Relaxed structures from a DFT study of these cases:
- an O vacancy with added N near the interface of amorphous SiO2 on amorphous InGaZnO4
- an O vacancy near the interface of amorphous SiO2 on amorphous InGaZnO4

They can include metastable forms and reference structures, such as a clean host or a free molecule. Learned potentials proposed many of the starting structures, and made any amorphous part.

A periodic cell (Ga20In20NO149Si35Zn20, charge +1), relaxed in r2SCAN:
245
Lattice="11 0 0 0 11 0 0 0 26.3236" pbc="T T T"
O 6.895 4.559 0.019
O 4.766 10.299 0.041
Si 9.338 10.085 0.115
O 7.645 9.972 0.199
O 9.799 0.553 0.445
O 6.737 1.901 0.406
Zn 8.875 2.15 0.544
Zn 0.472 5.787 0.546
O 1.552 7.492 0.512
O 4.652 3.763 0.574
Ga 6.289 0.163 0.711
O 2.16 2.514 0.707
O 2.133 10.433 0.816
In 5.395 5.808 0.934
O 9.569 6.046 0.946
O 6.608 7.496 1.153
O 10.023 9.045 1.187
In 8.618 7.573 1.822
Ga 0.918 8.711 1.891
Zn 3.004 3.877 1.958
O 9.082 3.301 2.078
In 1.917 1.012 2.177
O 1.094 4.755 2.172
O 6.043 10.778 2.476
O 4.282 5.415 2.689
Zn 4.622 9.358 2.676
Ga 10.712 3.632 2.81
O 2.745 8.442 2.826
O 5.977 2.842 3.129
O 0.012 7.475 3.104
O 0.733 10.233 3.135
O 0.452 2.025 3.278
Zn 7.851 2.572 3.317
O 3.135 2.521 3.428
O 3.526 10.916 3.353
O 8.166 8.548 3.58
Zn 7.511 10.322 3.725
Ga 5.533 4.498 3.777
O 7.005 5.597 3.84
Zn 3.654 6.981 3.78
Zn 0.843 5.899 3.89
In 5.063 1.192 3.989
O 8.562 0.924 4.059
Ga 2.253 9.823 4.125
O 5.14 8.225 4.284
O 10.382 4.529 4.457
In 10.623 0.614 4.573
Zn 6.871 7.404 4.712
In 9.951 8.16 4.76
O 2.424 6.11 5.008
Ga 2.547 2.153 5.153
O 6.327 10.904 5.244
In 8.412 4.942 5.335
O 1.674 0.534 5.395
O 7.294 3.177 5.532
O 4.757 4.534 5.452
O 2.484 9 5.697
O 10.005 9.96 5.685
O 8.551 6.956 5.757
O 4.242 1.797 5.882
Zn 5.203 9.359 5.933
O 0.231 7.082 6.128
In 7.926 1.201 6.18
O 10.045 1.82 6.276
O 1.834 3.5 6.258
Zn 10.845 3.616 6.262
Ga 3.147 4.89 6.313
Ga 1.968 7.484 6.56
Ga 5.675 3.481 6.714
O 6.253 7.998 6.982
O 9.501 4.769 7.218
In 2.054 10.466 7.255
O 3.237 6.396 7.446
O 6.195 1.811 7.498
Ga 10.12 6.543 7.505
O 4.233 10.07 7.454
Ga 4.584 0.888 7.643
O 6.528 4.939 7.647
Zn 10.004 9.865 7.599
O 3.946 3.854 7.895
Zn 5.289 6.565 7.927
O 7.949 10.559 7.851
Ga 7.589 8.674 8.012
O 2.832 1.201 8.229
O 9.353 8.104 8.16
Zn 10.377 1.665 8.312
O 1.74 8.573 8.269
O 0.322 10.961 8.383
O 8.517 2.253 8.485
Ga 2.366 2.942 8.488
Ga 7.843 4.021 8.667
O 0.535 3.213 8.801
O 0.487 6.062 8.777
Ga 7.156 0.94 9.03
O 5.339 0.407 9.444
In 2.365 6.906 9.494
O 4.546 7.48 9.563
Ga 10.723 4.659 9.704
In 4.693 9.49 9.738
O 8.867 5.171 9.762
O 7.269 8.373 9.841
O 6.525 3.329 9.864
Zn 4.742 4.032 9.877
Zn 1.035 9.666 10.011
O 3.064 3.003 10.275
Ga 7.932 6.641 10.567
O 7.736 0.478 10.725
O 3.489 5.508 10.714
O 2.93 10.198 10.772
O 10.499 10.436 10.899
O 1.474 8.009 11.14
In 8.614 9.592 11.063
In 3.275 1.179 11.21
O 9.619 2.514 11.303
O 6.484 5.878 11.292
O 0.343 4.933 11.43
In 7.403 2.411 11.501
Ga 4.844 6.626 11.513
Zn 2.167 4.176 11.576
O 9.192 7.474 11.596
Ga 10.607 1.049 11.825
O 1.305 1.749 12.03
O 5.276 1.971 11.991
O 4.759 8.471 12.084
In 0.204 6.895 12.428
Zn 9.924 3.933 12.651
In 2.718 8.964 12.81
O 7.615 9.468 12.896
O 4.573 5.683 13.245
N 7.866 3.429 13.308
O 9.864 0.142 13.409
O 3.452 0.887 13.37
Si 4.992 1.412 13.518
O 2.416 4.178 13.511
O 2.183 6.86 13.451
Zn 8.538 7.828 13.566
Ga 5.798 9.156 13.559
O 9.971 5.677 13.723
O 10.384 8.434 13.717
O 1.315 10.191 13.727
O 5.968 0.114 13.756
Zn 7.913 0.213 13.861
Si 3.089 5.604 13.98
In 1.812 2.137 14.074
O 10.749 2.833 14.134
In 6.046 4.303 14.082
Si 10.789 9.944 14.133
O 8.139 2.262 14.293
O 6.712 7.69 14.403
O 5.113 2.571 14.596
O 4.111 9.169 14.559
Si 9.52 2.708 15.165
Si 9.755 5.594 15.336
O 3.367 5.67 15.566
O 6.394 5.372 15.731
O 8.678 6.763 15.711
O 10.345 10.099 15.702
O 9.155 4.152 15.775
Si 7.023 6.817 15.76
O 1.992 2.122 16.058
O 0.143 5.781 16.125
Si 4.022 9.718 16.107
O 9.756 1.601 16.291
O 5.372 10.578 16.323
O 2.728 10.614 16.43
O 7.888 10.846 16.442
Si 9.497 0.049 16.686
O 4.41 3.765 17.053
Si 3.59 5.14 17.078
O 6.551 7.612 17.071
Si 2.43 1.053 17.157
O 4.086 8.52 17.181
Si 6.499 0.21 17.261
O 6.284 1.809 17.382
O 2.106 4.957 17.72
Si 0.614 5.574 17.659
Si 5.174 7.586 17.931
O 3.76 1.458 18.013
Si 4.948 2.555 17.957
O 4.457 6.148 18.01
O 9.888 10.785 18.216
O 1.259 0.887 18.257
O 0.609 7.06 18.305
O 10.574 4.623 18.47
O 6.485 10.571 18.749
Si 10.895 0.738 19.079
O 10.076 2.125 19.255
O 5.356 3.126 19.422
O 5.675 8.137 19.378
O 2.628 8.174 19.647
Si 10.334 3.638 19.734
Si 1.186 7.441 19.753
Si 5.869 9.663 19.937
O 3.122 4.02 20.432
O 4.356 10.051 20.392
O 0.219 0.09 20.512
O 0.184 8.451 20.52
O 1.377 6.081 20.595
O 0.651 3.572 20.653
Si 4.703 3.886 20.676
O 9.106 4.166 20.677
O 5.237 5.409 20.867
Si 3.344 8.903 20.913
Si 1.782 4.607 21.088
O 6.757 9.809 21.269
Si 0.605 9.779 21.362
O 2.18 9.666 21.736
O 4.054 7.727 21.797
O 4.972 3.047 22.03
Si 5.006 6.45 22.085
Si 8.83 3.992 22.262
O 6.482 6.978 22.433
O 7.551 3.053 22.518
O 1.926 4.713 22.689
O 10.832 9.84 22.757
Si 6.762 10.393 22.799
O 6.081 0.859 22.881
O 8.899 8.057 22.856
Si 6.12 2.458 22.995
O 10.176 3.44 22.966
O 8.546 5.423 23.04
O 8.338 10.627 23.146
Si 7.854 6.899 23.235
O 4.371 5.593 23.339
Si 9.437 9.486 23.434
O 6.08 9.39 23.845
Si 2.925 5.065 23.892
O 5.798 2.917 24.521
Si 10.583 3.43 24.538
O 2.348 6.343 24.727
O 0.75 2.342 24.789
O 2.984 3.7 24.783
O 7.576 6.933 24.845
O 9.707 9.406 25.017
O 3.002 0.923 25.117
O 2.835 9.088 25.067
O 10.915 4.911 25.158
O 9.135 3.154 25.268
Si 2.255 2.37 25.41
In 8.713 5.248 25.603
In 6.17 8.458 25.63
Si 2.75 7.577 25.698
Si 3.164 10.476 25.883
Si 5.962 3.226 26.097
O 4.3 7.279 26.18

A periodic cell (Ga20In20NO149Si35Zn20, charge +1), relaxed in r2SCAN:
245
Lattice="11 0 0 0 11 0 0 0 26.3236" pbc="T T T"
O 6.882 4.54 0.009
Si 9.33 10.08 0.116
O 4.741 10.277 0.115
O 7.635 9.956 0.181
O 6.725 1.887 0.406
O 9.763 0.547 0.493
O 1.56 7.46 0.521
Zn 8.847 2.152 0.614
O 4.645 3.744 0.586
Zn 0.454 5.775 0.592
Ga 6.296 0.15 0.73
O 2.165 2.486 0.74
O 2.086 10.396 0.822
In 5.41 5.795 0.929
O 9.546 6.018 0.996
O 6.62 7.488 1.179
O 10.017 9.027 1.177
In 8.626 7.575 1.876
Ga 0.951 8.719 1.885
Zn 3.033 3.857 1.973
In 1.922 0.985 2.203
O 9.094 3.223 2.202
O 1.103 4.723 2.202
O 6.096 10.787 2.502
O 4.338 5.394 2.699
Zn 4.658 9.364 2.659
O 2.76 8.438 2.828
Ga 10.741 3.595 2.873
O 0.032 7.458 3.082
O 6.059 2.83 3.188
O 0.771 10.228 3.157
O 3.546 10.921 3.321
O 0.511 2.01 3.369
O 3.197 2.533 3.464
Zn 7.911 2.457 3.477
O 8.211 8.533 3.676
Ga 5.597 4.499 3.786
Zn 3.718 6.987 3.75
Zn 7.458 10.279 3.843
O 7.056 5.619 3.916
Zn 0.875 5.897 3.895
In 5.072 1.195 4.008
Ga 2.298 9.812 4.142
O 8.605 0.809 4.242
O 5.185 8.226 4.238
O 10.427 4.513 4.517
In 10.688 0.58 4.666
Zn 6.894 7.406 4.839
In 10.027 8.147 4.771
O 2.48 6.119 4.975
Ga 2.605 2.178 5.18
In 8.457 4.921 5.348
O 6.232 10.896 5.285
O 1.796 0.537 5.423
O 4.823 4.549 5.461
O 7.347 3.137 5.623
O 2.725 8.998 5.705
O 8.677 6.928 5.849
O 10.581 9.815 5.765
Zn 5.098 9.34 5.933
O 4.302 1.848 5.951
O 0.291 7.005 6.117
O 10.135 1.823 6.325
O 1.908 3.525 6.308
Zn 10.898 3.612 6.317
Ga 3.212 4.932 6.286
In 7.95 1.182 6.361
Ga 2.009 7.499 6.519
Ga 5.693 3.463 6.739
O 6.275 7.949 6.865
O 9.483 4.74 7.286
In 2.095 10.45 7.259
O 3.293 6.42 7.422
Ga 10.087 6.582 7.484
O 8.194 10.47 7.546
O 6.201 1.807 7.64
Zn 10.07 9.789 7.631
O 4.329 10.088 7.604
Ga 4.596 0.911 7.708
O 6.568 4.92 7.692
O 4.024 3.881 7.905
Zn 5.346 6.573 7.943
Ga 7.571 8.751 7.901
O 1.732 8.552 8.197
O 2.834 1.213 8.287
Zn 10.408 1.598 8.322
O 9.286 8.063 8.287
Ga 2.422 2.994 8.43
O 0.399 10.932 8.42
O 8.552 2.211 8.51
Ga 8.003 4.037 8.567
O 0.519 6.06 8.705
O 0.592 3.175 8.771
In 2.388 6.928 9.434
Ga 6.927 1.442 9.456
O 4.596 7.476 9.574
O 6.933 9 9.631
O 5.159 0.639 9.713
Ga 10.863 4.635 9.659
Zn 4.856 4.042 9.844
In 4.854 9.525 9.789
O 6.661 3.298 9.884
O 9.013 5.001 9.853
Zn 0.979 9.646 9.972
O 3.144 3.039 10.249
O 3.535 5.526 10.623
O 2.908 10.094 10.727
O 10.347 10.409 10.756
In 3.156 1.111 10.894
In 8.446 9.625 10.882
O 7.773 0.761 10.989
O 1.457 8.022 11.09
O 6.375 5.692 11.173
Ga 8.295 5.997 11.217
O 0.586 5.03 11.314
O 9.761 2.707 11.418
Ga 4.772 6.679 11.481
Zn 2.42 4.234 11.589
O 9.152 7.504 11.602
Ga 10.487 1.014 11.687
In 7.696 2.884 11.792
O 1.234 1.604 11.88
O 4.765 8.49 12.064
O 5.647 2.54 12.304
N 7.2 5.003 12.379
In 0.22 6.957 12.391
Zn 10.813 3.849 12.68
In 2.705 9.023 12.748
O 7.552 9.458 12.766
O 3.573 1.062 12.986
O 4.423 5.769 13.187
O 9.87 0.126 13.279
Zn 7.85 0.34 13.346
Si 5.059 1.548 13.479
O 2.261 4.278 13.491
O 2.11 6.997 13.499
Ga 5.752 9.236 13.545
O 5.911 0.158 13.6
O 10.144 5.548 13.584
Zn 8.531 8.002 13.625
O 10.437 8.48 13.682
O 1.324 10.343 13.762
O 8.153 2.217 13.891
In 1.756 1.645 13.965
In 5.781 4.261 13.97
Si 2.962 5.681 13.978
Si 10.765 10.006 14.095
O 10.823 2.64 14.16
O 6.632 7.838 14.457
O 4.033 9.271 14.497
O 5.018 2.516 14.749
Si 9.382 2.584 14.92
Si 9.725 5.494 15.161
O 8.639 6.707 15.396
O 9.024 4.077 15.454
O 6.346 5.34 15.55
O 3.319 5.684 15.551
O 10.279 10.147 15.636
Si 6.979 6.776 15.65
O 2.116 1.972 15.891
O 0.012 5.673 16.105
Si 4.008 9.699 16.089
O 9.53 1.604 16.186
O 5.316 10.622 16.27
O 2.683 10.494 16.537
O 7.819 10.724 16.547
Si 9.398 0.058 16.644
Si 2.435 1.012 17.122
O 4.357 3.761 17.051
Si 3.525 5.125 17.063
O 6.632 7.399 17.094
O 4.201 8.438 17.061
Si 6.437 0.198 17.266
O 6.267 1.805 17.378
Si 0.52 5.5 17.63
O 2.03 4.92 17.673
Si 4.922 2.545 17.931
Si 5.22 7.5 17.897
O 3.745 1.434 17.991
O 4.399 6.118 18.006
O 9.91 10.795 18.141
O 1.213 1.025 18.174
O 0.513 6.99 18.271
O 10.513 4.545 18.471
O 6.339 10.577 18.759
Si 10.89 0.739 19.025
O 10.016 2.075 19.302
O 5.668 8.099 19.34
O 5.314 3.103 19.407
O 2.545 8.093 19.612
Si 1.09 7.381 19.719
Si 10.298 3.587 19.761
Si 5.785 9.622 19.929
O 0.292 0.036 20.412
O 3.103 4.059 20.431
O 4.26 9.961 20.375
O 0.093 8.408 20.472
O 1.265 6.037 20.591
O 0.635 3.518 20.657
Si 4.682 3.865 20.666
O 9.091 4.138 20.717
O 5.275 5.364 20.872
Si 3.267 8.799 20.89
Si 1.74 4.585 21.091
Si 0.553 9.729 21.307
O 6.661 9.776 21.273
O 2.105 9.532 21.74
O 4.009 7.635 21.758
O 4.936 3.015 22.019
Si 4.996 6.396 22.084
Si 8.802 3.961 22.298
O 7.518 3.024 22.542
O 6.452 6.963 22.462
O 1.896 4.692 22.693
O 10.743 9.87 22.674
Si 6.682 10.361 22.802
O 6.017 0.834 22.885
O 8.874 8.037 22.878
Si 6.076 2.432 22.997
O 10.144 3.412 23.016
O 8.516 5.397 23.07
O 8.256 10.594 23.149
O 4.357 5.535 23.332
Si 7.83 6.878 23.254
Si 9.392 9.489 23.421
Si 2.906 5.031 23.892
O 6 9.372 23.863
O 5.755 2.894 24.524
Si 10.565 3.412 24.585
O 2.351 6.319 24.725
O 0.73 2.32 24.836
O 2.958 3.671 24.794
O 7.563 6.924 24.867
O 9.718 9.452 24.998
O 2.989 0.895 25.149
O 2.84 9.061 25.084
O 10.905 4.9 25.189
O 9.127 3.146 25.335
Si 2.242 2.344 25.439
In 8.708 5.25 25.629
In 6.166 8.447 25.647
Si 2.753 7.546 25.703
Si 3.148 10.445 25.911
Si 5.946 3.205 26.096
O 4.306 7.252 26.184

A periodic cell (Ga20In20NO149Si35Zn20, charge +2, net moment 1 μB), relaxed in r2SCAN:
245
Lattice="11 0 0 0 11 0 0 0 26.3236" pbc="T T T"
O 6.897 4.558 0.01
Si 9.335 10.09 0.124
O 4.759 10.294 0.067
O 7.642 9.974 0.212
O 6.747 1.902 0.421
O 9.802 0.552 0.478
Zn 8.887 2.154 0.521
O 1.56 7.487 0.504
O 4.663 3.752 0.584
Zn 0.467 5.795 0.552
Ga 6.288 0.164 0.726
O 2.17 2.512 0.727
O 2.115 10.416 0.827
In 5.394 5.806 0.913
O 9.56 6.048 0.955
O 6.593 7.504 1.154
O 10.019 9.044 1.193
In 8.597 7.58 1.813
Ga 0.929 8.723 1.867
Zn 3.025 3.874 1.967
O 9.116 3.294 2.075
In 1.927 1.007 2.186
O 1.11 4.755 2.176
O 6.048 10.794 2.497
O 4.313 5.412 2.694
Zn 4.64 9.366 2.678
Ga 10.741 3.626 2.813
O 2.768 8.442 2.82
O 0.037 7.48 3.084
O 6.007 2.839 3.174
O 0.736 10.22 3.165
O 0.486 2.028 3.314
Zn 7.868 2.524 3.257
O 3.521 10.929 3.361
O 3.157 2.536 3.464
O 8.16 8.534 3.601
Ga 5.56 4.506 3.786
Zn 3.691 6.986 3.769
Zn 7.502 10.313 3.753
O 7.021 5.62 3.885
Zn 0.867 5.913 3.873
In 5.058 1.2 4.024
O 8.559 0.922 4.079
Ga 2.272 9.8 4.121
O 5.157 8.237 4.296
O 10.417 4.522 4.471
In 10.621 0.613 4.583
In 9.974 8.193 4.717
Zn 6.89 7.415 4.784
O 2.449 6.109 4.996
Ga 2.533 2.146 5.165
In 8.447 4.921 5.307
O 6.322 10.912 5.271
O 1.653 0.536 5.442
O 4.782 4.513 5.463
O 7.311 3.19 5.612
O 2.578 9.017 5.706
O 9.949 9.974 5.69
O 8.642 6.931 5.79
O 4.198 1.748 5.93
Zn 5.171 9.374 5.945
O 0.258 7.133 6.079
In 7.922 1.196 6.208
O 10.053 1.828 6.284
O 1.862 3.5 6.321
Zn 10.856 3.618 6.27
Ga 3.178 4.906 6.298
Ga 1.991 7.496 6.534
Ga 5.719 3.522 6.758
O 6.288 8.014 6.956
O 9.502 4.769 7.245
In 2.071 10.475 7.271
O 3.262 6.409 7.429
Ga 10.069 6.602 7.4
O 6.188 1.826 7.534
O 4.258 10.098 7.516
Zn 9.979 9.895 7.596
Ga 4.573 0.924 7.688
O 6.543 4.975 7.707
O 3.994 3.868 7.906
Zn 5.311 6.596 7.936
O 7.923 10.612 7.917
Ga 7.579 8.73 8.027
O 9.339 8.133 8.178
O 1.728 8.582 8.232
Zn 10.405 1.671 8.297
O 2.812 1.212 8.352
Ga 2.383 3.007 8.437
O 0.322 10.954 8.403
O 8.566 2.271 8.513
Ga 7.919 4.049 8.636
O 0.495 6.117 8.676
O 0.554 3.228 8.818
Ga 7.12 1.069 9.108
In 2.372 6.929 9.452
O 4.542 7.52 9.537
O 5.281 0.484 9.552
Ga 10.756 4.738 9.614
In 4.696 9.522 9.734
O 6.6 3.259 9.841
O 8.895 5.175 9.8
Zn 4.827 4.02 9.888
O 7.242 8.394 9.854
Zn 0.924 9.596 9.954
O 3.098 3.039 10.27
Ga 7.921 6.641 10.559
O 3.52 5.539 10.658
O 2.834 10.107 10.689
O 7.724 0.56 10.794
In 2.953 1.118 10.91
O 10.431 10.407 10.919
O 1.42 7.987 11.107
In 8.522 9.626 11.081
O 6.442 5.84 11.182
O 0.452 4.987 11.329
O 9.605 2.547 11.507
Zn 2.292 4.264 11.547
Ga 4.843 6.636 11.488
In 7.502 2.535 11.556
O 9.131 7.476 11.645
Ga 10.517 0.981 11.891
O 1.198 1.736 12.009
O 4.727 8.473 12.053
O 5.494 2.494 12.292
In 0.157 6.919 12.397
Zn 10.45 3.872 12.633
In 2.677 8.986 12.75
O 7.578 9.454 12.946
O 3.497 0.887 12.958
O 4.495 5.657 13.223
Si 4.953 1.447 13.431
O 9.811 0.1 13.47
O 2.33 4.194 13.496
O 2.13 6.896 13.452
Ga 5.746 9.158 13.53
O 5.945 0.167 13.623
N 7.601 3.203 13.629
Zn 8.502 7.834 13.596
O 10.075 5.542 13.673
O 10.384 8.415 13.749
O 1.296 10.231 13.717
Zn 7.869 0.138 13.989
In 1.925 2.043 14.022
Si 3.011 5.628 13.967
O 10.811 2.735 14.19
In 5.656 4.12 14.244
Si 10.785 9.925 14.17
O 6.59 7.653 14.364
O 8.152 2.204 14.453
O 4.075 9.226 14.504
O 4.697 2.371 14.726
Si 9.609 2.674 15.244
Si 9.776 5.566 15.274
O 3.352 5.64 15.546
O 8.63 6.716 15.496
O 6.381 5.289 15.679
Si 6.965 6.75 15.671
O 10.375 10.074 15.747
O 9.199 4.133 15.763
O 1.951 2.054 16.011
O 0.105 5.835 16.131
Si 4.042 9.714 16.075
O 5.412 10.56 16.251
O 9.818 1.581 16.372
O 2.747 10.59 16.428
O 7.909 10.868 16.398
Si 9.521 0.023 16.727
O 4.388 3.772 17.043
O 6.586 7.51 17.033
Si 2.413 1.026 17.143
Si 3.556 5.144 17.082
O 4.144 8.495 17.115
Si 6.5 0.214 17.227
O 6.258 1.811 17.336
O 2.069 4.965 17.702
Si 0.575 5.589 17.665
Si 4.926 2.55 17.944
Si 5.209 7.56 17.898
O 3.737 1.459 17.994
O 4.438 6.149 17.996
O 1.235 0.854 18.233
O 0.579 7.064 18.325
O 9.863 10.756 18.264
O 10.549 4.611 18.455
O 6.49 10.572 18.707
Si 10.892 0.724 19.1
O 10.079 2.114 19.263
O 5.717 8.134 19.329
O 5.349 3.113 19.403
O 2.624 8.171 19.628
Si 10.331 3.632 19.735
Si 1.182 7.441 19.765
Si 5.885 9.657 19.905
O 4.366 10.035 20.342
O 3.134 4.029 20.419
O 0.245 0.092 20.529
O 0.192 8.454 20.54
O 0.662 3.573 20.631
O 1.384 6.08 20.6
Si 4.714 3.881 20.668
O 9.112 4.163 20.682
O 5.263 5.399 20.853
Si 3.357 8.895 20.89
Si 1.791 4.603 21.084
O 6.763 9.811 21.241
Si 0.628 9.779 21.381
O 2.208 9.66 21.731
O 4.078 7.719 21.761
O 4.983 3.042 22.021
Si 5.023 6.44 22.071
Si 8.84 3.994 22.27
O 6.496 6.974 22.427
O 7.559 3.058 22.528
O 1.934 4.688 22.685
O 10.86 9.838 22.778
Si 6.777 10.392 22.777
O 6.093 0.856 22.86
O 8.914 8.059 22.862
Si 6.129 2.453 22.992
O 10.193 3.446 22.965
O 8.559 5.426 23.049
O 8.354 10.627 23.114
Si 7.865 6.903 23.236
O 4.375 5.587 23.32
Si 9.45 9.491 23.434
O 6.098 9.394 23.831
Si 2.931 5.061 23.885
O 5.798 2.897 24.523
Si 10.593 3.439 24.539
O 2.349 6.347 24.704
O 0.755 2.35 24.808
O 2.989 3.707 24.797
O 7.578 6.94 24.846
O 9.699 9.426 25.021
O 3.001 0.923 25.142
O 2.837 9.091 25.069
O 10.918 4.919 25.165
O 9.139 3.161 25.258
Si 2.261 2.376 25.426
In 8.717 5.256 25.599
In 6.169 8.464 25.618
Si 2.752 7.573 25.683
Si 3.158 10.471 25.896
Si 5.968 3.22 26.095
O 4.304 7.272 26.159

A periodic cell (Ga20In20NO149Si35Zn20, charge +2, net moment 1 μB), relaxed in r2SCAN:
245
Lattice="11 0 0 0 11 0 0 0 26.3236" pbc="T T T"
Si 9.325 10.098 0.112
O 4.739 10.284 0.119
O 7.633 9.976 0.186
O 6.733 1.903 0.421
O 9.765 0.562 0.508
O 1.564 7.476 0.515
Zn 8.845 2.168 0.609
O 4.656 3.759 0.585
Zn 0.457 5.795 0.573
Ga 6.29 0.166 0.727
O 2.173 2.509 0.738
O 2.077 10.409 0.822
In 5.415 5.81 0.91
O 9.547 6.029 0.992
O 6.626 7.502 1.169
O 10.015 9.045 1.172
In 8.624 7.588 1.874
Ga 0.945 8.748 1.864
Zn 3.036 3.882 1.961
In 1.909 1.011 2.193
O 9.083 3.236 2.202
O 1.094 4.745 2.193
O 6.081 10.818 2.504
Zn 4.644 9.397 2.648
O 4.333 5.428 2.686
O 2.757 8.467 2.821
Ga 10.731 3.626 2.865
O 0.018 7.497 3.079
O 6.042 2.87 3.191
O 0.754 10.253 3.16
O 3.528 10.949 3.325
O 0.496 2.037 3.361
Zn 7.888 2.495 3.477
O 3.182 2.561 3.459
Zn 3.712 7.013 3.738
O 8.197 8.571 3.671
Ga 5.584 4.542 3.785
Zn 7.442 10.313 3.839
O 7.046 5.659 3.922
Zn 0.862 5.927 3.865
In 5.046 1.236 3.999
Ga 2.285 9.831 4.13
O 8.588 0.848 4.255
O 5.172 8.265 4.251
O 10.408 4.542 4.508
In 10.678 0.612 4.659
In 10.012 8.192 4.765
Zn 6.878 7.442 4.855
O 2.455 6.163 4.956
Ga 2.574 2.225 5.175
In 8.447 4.952 5.349
O 6.222 10.941 5.278
O 1.766 0.581 5.43
O 4.809 4.607 5.462
O 7.328 3.174 5.62
O 2.668 9.035 5.708
O 8.65 6.967 5.846
O 10.528 9.866 5.785
O 4.275 1.899 5.942
Zn 5.085 9.37 5.94
O 0.247 7.041 6.112
O 10.136 1.86 6.335
O 1.886 3.577 6.29
Zn 10.89 3.67 6.314
Ga 3.189 4.977 6.281
In 7.921 1.22 6.357
Ga 1.966 7.524 6.487
Ga 5.669 3.513 6.734
O 6.244 7.975 6.898
O 9.465 4.781 7.291
In 2.041 10.495 7.255
O 3.212 6.457 7.415
Ga 10.03 6.637 7.476
O 6.16 1.851 7.631
Zn 10.001 9.844 7.64
O 4.284 10.152 7.559
O 8.121 10.527 7.583
Ga 4.535 0.974 7.685
O 6.535 4.913 7.75
O 4.009 3.937 7.907
Ga 7.52 8.797 7.949
Zn 5.346 6.612 8.039
O 1.626 8.634 8.197
O 2.77 1.262 8.278
Zn 10.39 1.68 8.332
O 9.243 8.118 8.293
O 8.53 2.239 8.465
Ga 2.434 3.058 8.474
O 0.317 10.989 8.475
Ga 7.977 4.046 8.611
O 0.445 6.143 8.719
O 0.592 3.236 8.791
Ga 6.892 1.431 9.381
In 2.321 6.982 9.405
O 4.419 7.601 9.499
Ga 10.816 4.702 9.637
O 5.089 0.685 9.687
O 6.877 9.008 9.675
Zn 4.944 4.169 9.85
In 4.806 9.59 9.758
O 8.978 4.968 9.898
O 6.706 3.25 10
Zn 0.927 9.629 9.956
O 3.213 3.068 10.262
O 3.44 5.6 10.603
O 6.237 5.908 10.649
O 2.845 10.105 10.702
O 10.338 10.337 10.839
O 7.691 0.634 10.852
In 3.123 1.121 10.877
In 8.386 9.578 10.983
O 1.374 8.028 11.088
Ga 7.991 5.924 11.157
O 0.536 4.989 11.321
Ga 4.758 6.718 11.365
O 9.725 2.538 11.456
Zn 2.383 4.264 11.534
O 8.98 7.376 11.655
Ga 10.567 0.906 11.827
O 1.254 1.636 11.913
In 7.71 2.499 11.869
O 4.748 8.492 12.045
O 5.714 2.522 12.445
In 0.163 6.908 12.371
Zn 10.648 3.828 12.617
N 7.557 4.721 12.657
In 2.692 8.973 12.728
O 7.59 9.456 12.925
O 3.58 1.039 12.965
O 4.504 5.681 13.119
O 9.885 0.036 13.375
O 2.15 6.88 13.408
Si 5.047 1.459 13.535
O 2.373 4.165 13.47
Ga 5.742 9.15 13.546
O 5.916 0.099 13.649
O 10.153 5.499 13.615
Zn 8.527 7.879 13.618
O 10.427 8.392 13.704
O 1.35 10.226 13.732
Zn 7.886 0.142 13.937
Si 3.045 5.615 13.925
In 1.895 1.967 13.965
O 8.191 2.074 14.036
In 5.77 4.149 14.014
O 10.841 2.653 14.125
Si 10.824 9.903 14.135
O 6.59 7.654 14.361
O 4.055 9.197 14.505
O 4.908 2.429 14.8
Si 9.46 2.544 14.979
Si 9.744 5.453 15.191
O 8.632 6.648 15.406
O 9.073 4.025 15.514
O 3.388 5.619 15.504
O 6.389 5.222 15.569
Si 6.971 6.688 15.624
O 10.348 10.049 15.69
O 2.078 2.003 15.944
O 0.032 5.682 16.114
Si 4.027 9.67 16.081
O 9.715 1.559 16.223
O 5.367 10.558 16.256
O 7.873 10.79 16.385
O 2.718 10.51 16.479
Si 9.485 0.018 16.653
Si 3.552 5.095 17.042
O 6.604 7.381 17.024
Si 2.434 0.99 17.127
O 4.381 3.729 17.058
O 4.183 8.437 17.094
Si 6.488 0.171 17.224
O 6.274 1.767 17.368
O 2.054 4.91 17.638
Si 0.549 5.504 17.636
Si 4.933 2.511 17.944
Si 5.224 7.484 17.884
O 3.748 1.408 17.995
O 4.418 6.095 17.98
O 1.208 0.92 18.172
O 9.864 10.764 18.185
O 0.557 6.993 18.271
O 10.541 4.55 18.475
O 6.481 10.507 18.696
Si 10.879 0.713 19.045
O 10.042 2.076 19.28
O 5.73 8.066 19.313
O 5.337 3.071 19.413
O 2.595 8.095 19.593
Si 1.144 7.38 19.717
Si 10.317 3.586 19.76
Si 5.865 9.596 19.886
O 4.335 9.962 20.292
O 0.263 0.038 20.447
O 3.117 4.016 20.419
O 0.157 8.405 20.483
O 1.325 6.028 20.572
O 0.647 3.515 20.662
Si 4.697 3.85 20.664
O 9.105 4.131 20.712
Si 3.328 8.827 20.849
O 5.267 5.36 20.853
Si 1.768 4.571 21.084
O 6.713 9.768 21.242
Si 0.603 9.729 21.318
O 4.06 7.668 21.735
O 2.177 9.589 21.691
O 4.953 3.018 22.026
Si 5.017 6.406 22.062
Si 8.82 3.968 22.295
O 6.484 6.954 22.43
O 7.534 3.04 22.55
O 1.922 4.69 22.685
O 10.825 9.826 22.709
Si 6.741 10.367 22.769
O 6.062 0.833 22.855
O 8.903 8.041 22.874
Si 6.098 2.43 22.994
O 10.159 3.414 23.014
O 8.544 5.406 23.071
O 8.321 10.606 23.091
Si 7.852 6.886 23.24
O 4.373 5.563 23.321
Si 9.434 9.491 23.409
O 6.07 9.38 23.841
Si 2.927 5.046 23.883
O 5.766 2.872 24.527
Si 10.58 3.422 24.581
O 2.36 6.33 24.718
O 0.747 2.336 24.835
O 2.979 3.69 24.794
O 7.57 6.934 24.853
O 9.714 9.475 24.997
O 2.84 9.078 25.08
O 2.999 0.91 25.157
O 10.91 4.916 25.18
O 9.146 3.157 25.34
Si 2.259 2.364 25.436
In 8.714 5.266 25.611
In 6.18 8.458 25.63
Si 2.758 7.559 25.694
Si 3.146 10.458 25.911
Si 5.954 3.214 26.091
O 4.314 7.272 26.173
O 6.89 4.551 26.316
